Relaxed structures from a DFT study of S substituting for Si at the coincidence interface of Pnma NiSi(010) with two sheets of graphene

They can include metastable forms and reference structures, such as a clean host or a free molecule. Learned potentials proposed many of the starting structures, and made any amorphous part.

A periodic cell (C84Ni65SSi64), relaxed in r2SCAN+rVV10 with the first 58 atoms held:
214
Lattice="5.0979 5.5565 0 -10.1958 11.1131 0 0.3987 -1.5391 21.9629" pbc="T T T"
C 0.135 -0.316 16.065
C -0.919 0.656 16.063
C 1.834 1.535 16.065
C -0.594 2.065 16.065
C 0.781 2.507 16.068
C -3.021 2.595 16.069
C -1.647 3.036 16.068
C 3.533 3.387 16.069
C 1.106 3.917 16.067
C -1.322 4.446 16.077
C 2.48 4.359 16.07
C 0.053 4.889 16.073
C -3.749 4.976 16.093
C -2.375 5.417 16.093
C 2.805 5.77 16.07
C -4.802 5.947 16.101
C 0.378 6.3 16.075
C 1.752 6.742 16.068
C -2.049 6.828 16.102
C -0.675 7.27 16.094
C -4.477 7.357 16.11
C -3.103 7.799 16.105
C -6.905 7.886 16.104
C -5.531 8.328 16.111
C -0.35 8.68 16.095
C -7.959 8.858 16.09
C 1.024 9.122 16.084
C -2.778 9.209 16.11
C -5.206 9.739 16.106
C -1.403 9.651 16.106
C -3.831 10.181 16.111
C -7.634 10.268 16.077
C -6.26 10.71 16.086
C -1.078 11.061 16.106
C -8.687 11.239 16.065
C -3.506 11.59 16.111
C -2.132 12.033 16.112
C -5.935 12.12 16.08
C -4.56 12.562 16.097
C -6.988 13.09 16.068
C -4.235 13.972 16.084
C -5.289 14.943 16.072
Si -0.189 -0.457 19.531
Si -2.741 3.088 19.543
Si 2.358 3.109 19.535
Si -5.304 5.098 19.546
Si -0.199 5.089 19.543
Si -2.754 8.647 19.548
Si -7.851 8.66 19.534
Si -5.306 10.656 19.54
Ni 0.627 1.664 19.604
Ni -1.927 6.532 19.612
Ni 3.173 6.527 19.611
Ni -4.482 7.213 19.619
Ni 0.625 7.204 19.621
Ni -7.029 12.102 19.615
Ni -1.935 12.096 19.614
Ni -4.481 12.772 19.607
Si -5.726 6.564 0.834
Si -3.175 10.249 0.836
Si -5.73 12.137 0.838
Si -0.613 1.015 0.855
Ni -2.298 2.512 0.88
Ni 0.25 3.208 0.885
Si -3.161 4.701 0.853
Si 1.928 4.72 0.857
Si -0.621 6.55 0.854
Ni -7.406 8.077 0.874
Ni -2.302 8.057 0.873
Ni 0.252 8.748 0.869
Ni -4.857 8.752 0.871
Si -8.279 10.279 0.851
Ni -7.407 13.641 0.887
Ni -4.856 14.328 0.877
Si -1.343 3.779 2.54
Ni -4.773 5.28 2.502
Ni 0.337 5.292 2.544
Ni -2.211 5.962 2.546
Ni 2.891 5.986 2.538
Si -3.901 7.458 2.505
Si 1.2 7.476 2.522
Si -1.361 9.331 2.516
Si -6.463 9.368 2.507
Ni -9.863 10.876 2.542
Ni -4.77 10.861 2.5
Ni -2.227 11.524 2.5
Ni -7.318 11.552 2.526
Si -3.911 13.039 2.51
Si -6.453 14.922 2.53
Si 1.195 1.954 2.551
Ni -7.414 8.079 4.143
Ni -4.868 8.746 4.133
Si -3.185 10.236 4.149
Si -0.612 1.03 4.215
Ni -2.304 2.517 4.202
Ni 0.249 3.216 4.233
Si -3.185 4.677 4.176
Si 1.939 4.731 4.217
Si -5.742 6.545 4.157
Si -0.614 6.558 4.208
Ni -2.317 8.054 4.182
Ni 0.234 8.74 4.166
Si -8.268 10.286 4.194
Si -5.708 12.142 4.172
Ni -7.393 13.66 4.202
Ni -4.85 14.332 4.169
Ni -4.779 5.258 5.83
Ni -2.277 5.954 5.819
Si -3.994 7.459 5.81
Si -6.43 9.38 5.785
Ni -4.757 10.86 5.828
Ni -2.247 11.495 5.788
Ni -7.294 11.579 5.83
Si -3.897 13.059 5.845
Si 1.224 1.988 5.919
Si -1.379 3.783 5.917
Si 3.798 3.801 5.883
Ni 0.331 5.293 5.87
Ni 2.888 6.021 5.876
Si 1.212 7.548 5.899
Si -1.33 9.305 5.853
Ni -9.852 10.899 5.868
Si -5.872 6.499 7.413
Si -0.685 6.597 7.404
Ni -2.416 8.021 7.362
Ni -7.401 8.146 7.374
Si -0.616 1.085 7.54
Si 1.971 4.704 7.514
Ni -4.9 8.688 7.542
Si -3.17 10.178 7.478
Si -8.22 10.282 7.494
Si -5.678 12.143 7.499
Ni -4.793 14.324 7.527
Ni 2.841 2.548 7.554
Ni 0.265 3.247 7.635
Ni 0.241 8.719 7.626
Ni -2.308 2.651 7.657
Si -3.272 4.869 7.684
Ni 0.426 -0.221 9.021
Ni 0.427 5.509 8.97
Ni 2.908 6.042 9.03
Si -1.313 4.149 9.128
Ni -0.076 10.737 9.056
Ni -4.642 10.912 9.065
Ni -7.254 11.514 9.074
Si 1.244 1.86 9.196
Si 3.742 4.018 9.151
Ni -2.103 6.296 9.158
Si -4.089 7.243 9.184
Si -6.43 9.472 9.211
Si -3.519 13.025 9.241
Si -1.424 8.686 9.297
S 1.345 7.471 9.397
Ni -6.359 7.29 9.525
Ni -5.645 13.188 9.606
Si -2.365 10.856 9.692
C 0.157 -0.363 12.681
C 0.48 1.047 12.682
C 1.855 1.489 12.688
C -1.948 1.577 12.688
C -0.572 2.019 12.683
C 2.179 2.899 12.681
C 3.553 3.343 12.68
C -0.248 3.428 12.689
C 1.127 3.871 12.682
C -2.675 3.957 12.719
C -1.301 4.4 12.709
C 3.879 4.752 12.68
C -3.727 4.929 12.74
C 1.451 5.281 12.685
C 2.826 5.723 12.68
C -0.976 5.809 12.722
C 0.398 6.252 12.708
C -2.028 6.78 12.746
C 0.723 7.662 12.725
C 2.098 8.104 12.712
C -0.328 8.632 12.748
C -6.558 9.25 12.744
C -8.986 9.779 12.698
C -7.611 10.221 12.714
C -4.859 11.102 12.744
C -7.288 11.631 12.699
C -5.913 12.072 12.704
C -5.588 13.483 12.684
C -4.211 13.926 12.713
C -3.403 6.338 12.755
C -5.829 6.868 12.776
C -4.454 7.31 12.771
C -6.882 7.84 12.762
C -1.704 8.19 12.761
C -4.13 8.72 12.77
C -2.756 9.161 12.779
C -5.183 9.692 12.754
C -0.004 10.043 12.755
C -2.432 10.572 12.782
C -1.055 11.015 12.782
C -3.486 11.546 12.772
C -3.16 12.954 12.755
Si -0.929 2.233 21.148
Si -3.483 5.942 21.145
Si 1.618 5.941 21.149
Si -6.043 7.804 21.146
Si -0.936 7.793 21.147
Si -3.49 11.514 21.147
Si 1.609 0.407 21.151
Ni -4.37 3.761 21.154
Ni 0.73 3.762 21.158
Ni -1.82 4.417 21.158
Ni 3.285 4.428 21.162
Ni -9.471 9.333 21.156
Ni -4.381 9.328 21.155
Ni -6.927 9.989 21.158
Ni -1.829 9.981 21.157
Si -6.034 13.36 21.151

A periodic cell (C84Ni65SSi64), relaxed in r2SCAN+rVV10 with the first 58 atoms held:
214
Lattice="5.0979 5.5565 0 -10.1958 11.1131 0 0.3987 -1.5391 21.9629" pbc="T T T"
C 0.135 -0.316 16.065
C -0.919 0.656 16.063
C 1.834 1.535 16.065
C -0.594 2.065 16.065
C 0.781 2.507 16.068
C -3.021 2.595 16.069
C -1.647 3.036 16.068
C 3.533 3.387 16.069
C 1.106 3.917 16.067
C -1.322 4.446 16.077
C 2.48 4.359 16.07
C 0.053 4.889 16.073
C -3.749 4.976 16.093
C -2.375 5.417 16.093
C 2.805 5.77 16.07
C -4.802 5.947 16.101
C 0.378 6.3 16.075
C 1.752 6.742 16.068
C -2.049 6.828 16.102
C -0.675 7.27 16.094
C -4.477 7.357 16.11
C -3.103 7.799 16.105
C -6.905 7.886 16.104
C -5.531 8.328 16.111
C -0.35 8.68 16.095
C -7.959 8.858 16.09
C 1.024 9.122 16.084
C -2.778 9.209 16.11
C -5.206 9.739 16.106
C -1.403 9.651 16.106
C -3.831 10.181 16.111
C -7.634 10.268 16.077
C -6.26 10.71 16.086
C -1.078 11.061 16.106
C -8.687 11.239 16.065
C -3.506 11.59 16.111
C -2.132 12.033 16.112
C -5.935 12.12 16.08
C -4.56 12.562 16.097
C -6.988 13.09 16.068
C -4.235 13.972 16.084
C -5.289 14.943 16.072
Si -0.189 -0.457 19.531
Si -2.741 3.088 19.543
Si 2.358 3.109 19.535
Si -5.304 5.098 19.546
Si -0.199 5.089 19.543
Si -2.754 8.647 19.548
Si -7.851 8.66 19.534
Si -5.306 10.656 19.54
Ni 0.627 1.664 19.604
Ni -1.927 6.532 19.612
Ni 3.173 6.527 19.611
Ni -4.482 7.213 19.619
Ni 0.625 7.204 19.621
Ni -7.029 12.102 19.615
Ni -1.935 12.096 19.614
Ni -4.481 12.772 19.607
Si -3.158 4.693 0.847
Si -5.724 6.559 0.839
Si -3.167 10.249 0.836
Si -8.279 10.275 0.844
Si -5.734 12.137 0.831
Si -0.614 1.013 0.857
Ni -2.298 2.509 0.882
Ni 0.248 3.208 0.883
Si 1.926 4.721 0.854
Si -0.611 6.548 0.853
Ni -7.404 8.072 0.868
Ni -2.295 8.056 0.861
Ni -4.852 8.75 0.865
Ni 0.258 8.743 0.871
Ni -7.41 13.64 0.878
Ni -4.855 14.325 0.881
Si 1.19 1.948 2.544
Si -1.34 3.776 2.543
Ni -4.757 5.276 2.506
Ni 0.34 5.291 2.546
Ni -2.206 5.958 2.525
Ni 2.89 5.985 2.54
Si -3.896 7.453 2.491
Si 1.205 7.477 2.533
Si -1.343 9.323 2.511
Si -6.467 9.365 2.5
Ni -9.864 10.874 2.542
Ni -4.772 10.854 2.484
Ni -7.325 11.55 2.512
Ni -2.215 11.521 2.511
Si -3.9 13.032 2.503
Si -6.464 14.923 2.521
Ni -7.403 8.082 4.146
Ni -4.861 8.737 4.123
Si -3.182 10.208 4.112
Si -5.731 12.137 4.144
Ni -4.856 14.333 4.134
Si -0.618 1.017 4.222
Ni -2.294 2.519 4.213
Ni 0.253 3.202 4.231
Si -3.163 4.698 4.194
Si 1.942 4.722 4.221
Si -5.705 6.564 4.152
Si -0.621 6.553 4.202
Ni -2.318 8.04 4.161
Ni 0.249 8.742 4.178
Si -8.262 10.287 4.197
Ni -7.403 13.653 4.192
Ni -2.251 11.497 5.7
Ni -4.776 5.279 5.817
Si -1.38 9.319 5.823
Si -6.411 9.37 5.792
Ni -4.758 10.85 5.773
Ni -7.276 11.563 5.85
Si -3.931 13.043 5.776
Si 1.23 1.944 5.913
Si -1.353 3.778 5.924
Si 3.785 3.772 5.879
Ni 0.338 5.284 5.857
Ni -2.241 5.973 5.859
Ni 2.887 5.984 5.905
Si -3.939 7.497 5.864
Si 1.223 7.501 5.869
Ni -9.86 10.866 5.858
Ni -7.463 8.076 7.251
Si -5.911 6.501 7.374
Ni 0.215 8.788 7.45
Si -3.179 10.24 7.404
Si 1.931 4.664 7.548
Si -0.609 6.604 7.468
Ni -2.355 8.071 7.499
Ni -4.899 8.721 7.542
Si -8.213 10.21 7.45
Si -5.574 12.119 7.5
Ni -4.808 14.306 7.498
Si -0.62 1.011 7.581
Ni 2.883 2.494 7.57
Ni -2.321 2.584 7.616
Ni 0.279 3.144 7.613
Si -3.227 4.784 7.609
Ni 0.463 -0.308 9.025
Ni -5.065 5.233 9.001
Ni 0.364 5.321 9.018
Ni 2.84 6.044 9.033
Si -4.008 7.231 9.049
Ni -7.13 11.347 8.996
Si 1.362 1.736 9.133
Si -1.37 3.962 9.134
Ni -2.103 6.143 9.109
Ni -4.495 10.935 9.136
Si 3.696 4.025 9.199
Si 1.073 7.457 9.222
Si -3.51 13.013 9.153
Ni -6.287 7.439 9.427
Si -1.07 8.591 9.431
Si -2.191 10.872 9.559
Ni -5.647 13.195 9.604
S -6.03 9.586 9.755
C 0.15 -0.32 12.692
C 0.474 1.09 12.688
C 1.85 1.531 12.697
C -1.953 1.619 12.683
C -0.578 2.061 12.681
C 2.173 2.942 12.685
C 3.547 3.386 12.687
C -0.254 3.471 12.687
C 1.121 3.914 12.681
C -2.682 4.001 12.713
C -1.306 4.443 12.704
C 3.873 4.795 12.686
C -3.734 4.972 12.737
C 1.445 5.324 12.684
C 2.82 5.766 12.68
C -0.982 5.853 12.717
C 0.392 6.295 12.707
C -2.035 6.823 12.743
C 0.717 7.705 12.722
C 2.092 8.147 12.704
C -8.992 9.822 12.722
C -7.295 11.672 12.724
C -5.918 12.114 12.728
C -5.593 13.526 12.698
C -4.218 13.969 12.733
C -3.409 6.382 12.752
C -5.837 6.912 12.788
C -4.461 7.354 12.779
C -6.889 7.884 12.795
C -1.711 8.234 12.762
C -0.335 8.676 12.751
C -4.138 8.764 12.794
C -2.763 9.205 12.786
C -6.566 9.293 12.8
C -5.19 9.735 12.805
C -0.01 10.087 12.757
C -7.618 10.263 12.754
C -2.438 10.616 12.79
C -4.865 11.144 12.78
C -1.062 11.059 12.784
C -3.492 11.588 12.788
C -3.167 12.997 12.775
Si 1.607 0.405 21.149
Si -0.928 2.231 21.148
Si -3.484 5.938 21.139
Si 1.62 5.939 21.147
Si -6.042 7.803 21.146
Si -0.933 7.795 21.145
Ni -6.928 9.988 21.148
Si -3.49 11.512 21.146
Ni -4.369 3.76 21.158
Ni 0.731 3.76 21.154
Ni -1.817 4.416 21.158
Ni 3.286 4.427 21.158
Ni -9.472 9.332 21.159
Ni -4.379 9.327 21.158
Ni -1.827 9.98 21.154
Si -6.032 13.359 21.151

A periodic cell (C84Ni65SSi64), relaxed in r2SCAN+rVV10 with the first 58 atoms held:
214
Lattice="5.0979 5.5565 0 -10.1958 11.1131 0 0.3987 -1.5391 21.9629" pbc="T T T"
C 0.135 -0.316 16.065
C -0.919 0.656 16.063
C 1.834 1.535 16.065
C -0.594 2.065 16.065
C 0.781 2.507 16.068
C -3.021 2.595 16.069
C -1.647 3.036 16.068
C 3.533 3.387 16.069
C 1.106 3.917 16.067
C -1.322 4.446 16.077
C 2.48 4.359 16.07
C 0.053 4.889 16.073
C -3.749 4.976 16.093
C -2.375 5.417 16.093
C 2.805 5.77 16.07
C -4.802 5.947 16.101
C 0.378 6.3 16.075
C 1.752 6.742 16.068
C -2.049 6.828 16.102
C -0.675 7.27 16.094
C -4.477 7.357 16.11
C -3.103 7.799 16.105
C -6.905 7.886 16.104
C -5.531 8.328 16.111
C -0.35 8.68 16.095
C -7.959 8.858 16.09
C 1.024 9.122 16.084
C -2.778 9.209 16.11
C -5.206 9.739 16.106
C -1.403 9.651 16.106
C -3.831 10.181 16.111
C -7.634 10.268 16.077
C -6.26 10.71 16.086
C -1.078 11.061 16.106
C -8.687 11.239 16.065
C -3.506 11.59 16.111
C -2.132 12.033 16.112
C -5.935 12.12 16.08
C -4.56 12.562 16.097
C -6.988 13.09 16.068
C -4.235 13.972 16.084
C -5.289 14.943 16.072
Si -0.189 -0.457 19.531
Si -2.741 3.088 19.543
Si 2.358 3.109 19.535
Si -5.304 5.098 19.546
Si -0.199 5.089 19.543
Si -2.754 8.647 19.548
Si -7.851 8.66 19.534
Si -5.306 10.656 19.54
Ni 0.627 1.664 19.604
Ni -1.927 6.532 19.612
Ni 3.173 6.527 19.611
Ni -4.482 7.213 19.619
Ni 0.625 7.204 19.621
Ni -7.029 12.102 19.615
Ni -1.935 12.096 19.614
Ni -4.481 12.772 19.607
Si -3.167 4.689 0.841
Si -5.729 6.562 0.834
Si -0.616 6.552 0.849
Si -3.174 10.252 0.834
Si -5.727 12.138 0.833
Si -0.611 1.009 0.856
Ni -2.298 2.505 0.877
Ni 0.251 3.204 0.886
Si 1.93 4.715 0.853
Ni -7.408 8.078 0.884
Ni -2.304 8.058 0.866
Ni 0.248 8.745 0.87
Ni -4.856 8.754 0.862
Si -8.277 10.281 0.85
Ni -7.404 13.638 0.88
Ni -4.854 14.328 0.878
Si 1.201 1.943 2.545
Si -1.35 3.778 2.531
Ni -4.772 5.278 2.502
Ni 0.334 5.287 2.536
Ni -2.218 5.96 2.512
Ni 2.891 5.979 2.534
Si -3.912 7.453 2.492
Si 1.2 7.47 2.52
Si -1.364 9.338 2.507
Si -6.45 9.38 2.499
Ni -9.86 10.869 2.543
Ni -4.764 10.864 2.496
Ni -2.229 11.525 2.508
Ni -7.312 11.553 2.524
Si -3.917 13.043 2.518
Si -6.45 14.912 2.532
Ni -7.391 8.089 4.124
Ni -2.332 8.051 4.147
Ni -4.865 8.732 4.139
Si -0.619 1.015 4.214
Ni -2.305 2.513 4.194
Ni 0.247 3.203 4.21
Si -3.175 4.69 4.175
Si 1.936 4.722 4.205
Si -5.729 6.544 4.158
Si -0.637 6.557 4.182
Ni 0.233 8.742 4.157
Si -3.213 10.243 4.161
Si -8.257 10.294 4.203
Si -5.704 12.131 4.185
Ni -7.393 13.648 4.207
Ni -4.848 14.336 4.183
Ni -4.788 5.253 5.813
Ni 0.325 5.285 5.828
Ni -2.246 5.955 5.835
Si -3.949 7.454 5.835
Si -6.414 9.345 5.811
Si -1.381 9.295 5.815
Ni -2.247 11.497 5.778
Si -3.836 13.082 5.799
Si 1.208 1.956 5.891
Si -1.377 3.781 5.894
Si 3.751 3.834 5.869
Ni 2.872 6.009 5.888
Si 1.197 7.507 5.852
Ni -9.859 10.878 5.877
Ni -4.756 10.868 5.87
Ni -7.291 11.554 5.859
Si -5.858 6.473 7.42
Ni -7.409 8.107 7.406
Si -3.14 10.151 7.446
Si 1.906 4.722 7.546
Si -0.615 6.563 7.467
Ni -2.369 8.007 7.452
Ni 0.204 8.764 7.46
Si -8.253 10.225 7.513
Ni -4.816 14.297 7.466
Si -0.644 1.057 7.565
Ni -2.351 2.6 7.596
Ni 2.837 2.57 7.56
Ni 0.246 3.196 7.56
Si -3.248 4.8 7.62
Ni -4.88 8.676 7.556
S -5.742 12.201 7.555
Ni -5.073 5.172 9.044
Ni -4.593 10.964 8.999
Ni -7.276 11.526 9.038
Ni 0.404 -0.24 9.052
Si -1.395 3.954 9.147
Ni 0.357 5.316 9.061
Ni 2.84 6.077 9.057
Ni -2.106 6.152 9.135
Si 1.192 1.87 9.193
Si 3.667 4.048 9.233
Si -4.018 7.238 9.166
Si 1.054 7.467 9.226
Si -6.386 9.477 9.244
Si -1.163 8.542 9.405
Si -3.423 13.058 9.37
Ni -6.274 7.286 9.528
Si -2.266 10.796 9.592
Ni -5.592 13.237 9.581
C 0.119 -0.345 12.703
C 0.443 1.065 12.701
C 1.818 1.507 12.707
C -1.985 1.594 12.7
C -0.61 2.036 12.699
C 2.141 2.917 12.703
C -0.286 3.446 12.705
C 3.516 3.36 12.707
C 1.089 3.888 12.701
C -2.713 3.975 12.727
C -1.339 4.417 12.721
C 3.841 4.769 12.703
C -3.765 4.947 12.748
C 1.413 5.298 12.702
C 2.788 5.741 12.697
C -1.014 5.827 12.733
C 0.36 6.269 12.722
C 0.685 7.679 12.734
C 2.06 8.122 12.718
C -9.024 9.797 12.722
C -7.649 10.239 12.733
C -7.326 11.648 12.718
C -5.95 12.09 12.725
C -5.626 13.501 12.713
C -4.25 13.944 12.739
C -3.441 6.356 12.762
C -2.066 6.797 12.754
C -5.868 6.886 12.784
C -4.493 7.328 12.778
C -6.92 7.858 12.777
C -1.743 8.208 12.769
C -4.169 8.738 12.777
C -0.367 8.65 12.76
C -2.795 9.179 12.783
C -6.596 9.268 12.761
C -5.221 9.71 12.766
C -0.043 10.061 12.764
C -2.47 10.59 12.786
C -1.094 11.033 12.787
C -4.897 11.119 12.757
C -3.524 11.563 12.779
C -3.198 12.972 12.771
Si 1.609 0.405 21.15
Si -0.927 2.229 21.148
Si -3.485 5.939 21.14
Si 1.618 5.939 21.147
Si -6.045 7.803 21.148
Si -0.936 7.794 21.146
Si -3.488 11.515 21.149
Si -6.032 13.36 21.149
Ni -4.372 3.759 21.152
Ni 0.73 3.76 21.156
Ni -1.82 4.416 21.16
Ni 3.286 4.427 21.16
Ni -9.47 9.332 21.156
Ni -4.38 9.328 21.152
Ni -6.926 9.989 21.152
Ni -1.829 9.982 21.157

A periodic cell (C84Ni65SSi64), relaxed in r2SCAN+rVV10 with the first 58 atoms held:
214
Lattice="5.0979 5.5565 0 -10.1958 11.1131 0 0.3987 -1.5391 21.9629" pbc="T T T"
C 0.135 -0.316 16.065
C -0.919 0.656 16.063
C 1.834 1.535 16.065
C -0.594 2.065 16.065
C 0.781 2.507 16.068
C -3.021 2.595 16.069
C -1.647 3.036 16.068
C 3.533 3.387 16.069
C 1.106 3.917 16.067
C -1.322 4.446 16.077
C 2.48 4.359 16.07
C 0.053 4.889 16.073
C -3.749 4.976 16.093
C -2.375 5.417 16.093
C 2.805 5.77 16.07
C -4.802 5.947 16.101
C 0.378 6.3 16.075
C 1.752 6.742 16.068
C -2.049 6.828 16.102
C -0.675 7.27 16.094
C -4.477 7.357 16.11
C -3.103 7.799 16.105
C -6.905 7.886 16.104
C -5.531 8.328 16.111
C -0.35 8.68 16.095
C -7.959 8.858 16.09
C 1.024 9.122 16.084
C -2.778 9.209 16.11
C -5.206 9.739 16.106
C -1.403 9.651 16.106
C -3.831 10.181 16.111
C -7.634 10.268 16.077
C -6.26 10.71 16.086
C -1.078 11.061 16.106
C -8.687 11.239 16.065
C -3.506 11.59 16.111
C -2.132 12.033 16.112
C -5.935 12.12 16.08
C -4.56 12.562 16.097
C -6.988 13.09 16.068
C -4.235 13.972 16.084
C -5.289 14.943 16.072
Si -0.189 -0.457 19.531
Si -2.741 3.088 19.543
Si 2.358 3.109 19.535
Si -5.304 5.098 19.546
Si -0.199 5.089 19.543
Si -2.754 8.647 19.548
Si -7.851 8.66 19.534
Si -5.306 10.656 19.54
Ni 0.627 1.664 19.604
Ni -1.927 6.532 19.612
Ni 3.173 6.527 19.611
Ni -4.482 7.213 19.619
Ni 0.625 7.204 19.621
Ni -7.029 12.102 19.615
Ni -1.935 12.096 19.614
Ni -4.481 12.772 19.607
Si -3.163 4.69 0.836
Si -5.732 6.567 0.827
Si -0.609 6.552 0.848
Si -8.282 10.274 0.844
Si -3.182 10.253 0.829
Si -5.734 12.133 0.833
Si -0.61 1.011 0.851
Ni -2.293 2.508 0.877
Ni 0.252 3.206 0.877
Si 1.929 4.716 0.854
Ni -7.415 8.075 0.871
Ni -2.301 8.06 0.858
Ni 0.254 8.746 0.867
Ni -4.864 8.757 0.863
Ni -7.41 13.637 0.88
Ni -4.86 14.324 0.869
Si 1.187 1.943 2.544
Si -1.331 3.785 2.529
Ni -4.77 5.285 2.488
Ni 0.348 5.292 2.544
Ni -2.215 5.967 2.498
Ni 2.898 5.977 2.535
Si -3.914 7.458 2.482
Si 1.211 7.473 2.518
Si -1.36 9.347 2.49
Si -6.477 9.366 2.505
Ni -9.866 10.866 2.534
Ni -4.783 10.859 2.498
Ni -7.327 11.545 2.515
Ni -2.233 11.532 2.493
Si -3.922 13.04 2.51
Si -6.454 14.914 2.526
Si -5.736 6.565 4.135
Ni -7.424 8.081 4.146
Ni -2.33 8.059 4.121
Ni -4.875 8.746 4.124
Ni 0.242 8.757 4.144
Si -3.196 10.236 4.126
Si -0.61 1.007 4.229
Ni -2.291 2.513 4.177
Ni 0.257 3.204 4.223
Si -3.166 4.694 4.151
Si 1.962 4.718 4.227
Si -0.632 6.584 4.157
Si -8.287 10.288 4.201
Si -5.732 12.133 4.172
Ni -7.404 13.645 4.185
Ni -4.862 14.319 4.17
Ni -2.258 11.514 5.74
Ni -4.779 5.271 5.77
Ni 0.324 5.327 5.783
Ni -2.245 5.979 5.798
Si -3.944 7.471 5.804
Si 1.234 7.516 5.837
Si -1.385 9.325 5.786
Si -6.437 9.37 5.787
Ni -4.77 10.851 5.814
Ni -7.302 11.552 5.85
Si 1.215 1.946 5.918
Si -1.377 3.806 5.858
Si 3.79 3.759 5.904
Ni 2.899 5.993 5.923
Ni -9.864 10.861 5.884
Si -3.931 13.056 5.853
Ni -7.404 8.107 7.349
Si -5.855 6.479 7.37
Si -0.62 6.623 7.406
Ni -2.372 8.051 7.424
Ni 0.218 8.807 7.402
Si -3.165 10.192 7.403
Ni 2.81 2.533 7.524
Ni 0.165 3.252 7.452
Si 1.894 4.663 7.503
Ni -4.875 8.678 7.526
Si -8.26 10.244 7.52
Si -0.561 1.108 7.582
Ni -2.327 2.622 7.587
Si -3.23 4.823 7.582
Si -5.671 12.075 7.555
Ni -4.821 14.259 7.575
Ni 2.866 6.039 8.94
Ni 0.367 -0.254 9.029
Ni -5.062 5.193 8.998
Ni 0.358 5.378 8.96
Si -1.354 4.016 9.073
Ni -2.105 6.197 9.094
Si -4.021 7.255 9.13
Si 1.113 7.484 9.144
Si -6.412 9.484 9.132
Ni -4.491 10.82 9.086
Ni -7.302 11.466 9.066
Si 3.684 3.986 9.19
Si -3.462 12.962 9.267
Si -1.095 8.52 9.375
Ni -6.284 7.299 9.477
Si -2.196 10.766 9.615
Ni -5.585 13.12 9.674
S 2.335 2.259 9.858
C 0.263 -0.401 12.746
C -1.841 1.537 12.715
C -0.465 1.98 12.729
C -0.141 3.39 12.732
C -2.569 3.919 12.716
C -1.194 4.361 12.721
C -3.621 4.89 12.73
C 1.557 5.242 12.733
C 2.932 5.685 12.73
C -0.87 5.771 12.727
C 0.504 6.213 12.724
C -3.297 6.3 12.743
C -1.923 6.741 12.738
C 0.829 7.623 12.725
C 2.204 8.065 12.714
C -0.223 8.594 12.743
C 0.101 10.005 12.746
C 0.588 1.008 12.754
C 1.962 1.45 12.793
C 2.285 2.862 12.796
C 3.659 3.305 12.783
C 1.233 3.832 12.758
C 3.984 4.713 12.751
C -5.724 6.83 12.768
C -4.349 7.271 12.76
C -6.777 7.802 12.769
C -1.599 8.152 12.754
C -4.025 8.681 12.765
C -2.651 9.122 12.771
C -6.452 9.212 12.767
C -8.88 9.74 12.757
C -5.078 9.653 12.767
C -7.505 10.183 12.768
C -2.326 10.534 12.775
C -0.95 10.976 12.77
C -4.754 11.063 12.772
C -3.38 11.507 12.781
C -7.183 11.592 12.784
C -5.808 12.034 12.772
C -3.055 12.915 12.775
C -5.483 13.445 12.764
C -4.106 13.888 12.764
Si 1.609 0.404 21.148
Si -0.926 2.233 21.144
Si -3.486 5.941 21.14
Si 1.62 5.94 21.147
Si -6.046 7.803 21.145
Si -0.935 7.797 21.143
Si -3.493 11.511 21.143
Si -6.035 13.36 21.148
Ni -4.371 3.761 21.15
Ni 0.732 3.762 21.152
Ni -1.819 4.418 21.159
Ni 3.286 4.426 21.161
Ni -9.472 9.33 21.151
Ni -4.384 9.327 21.151
Ni -6.929 9.988 21.152
Ni -1.832 9.982 21.152
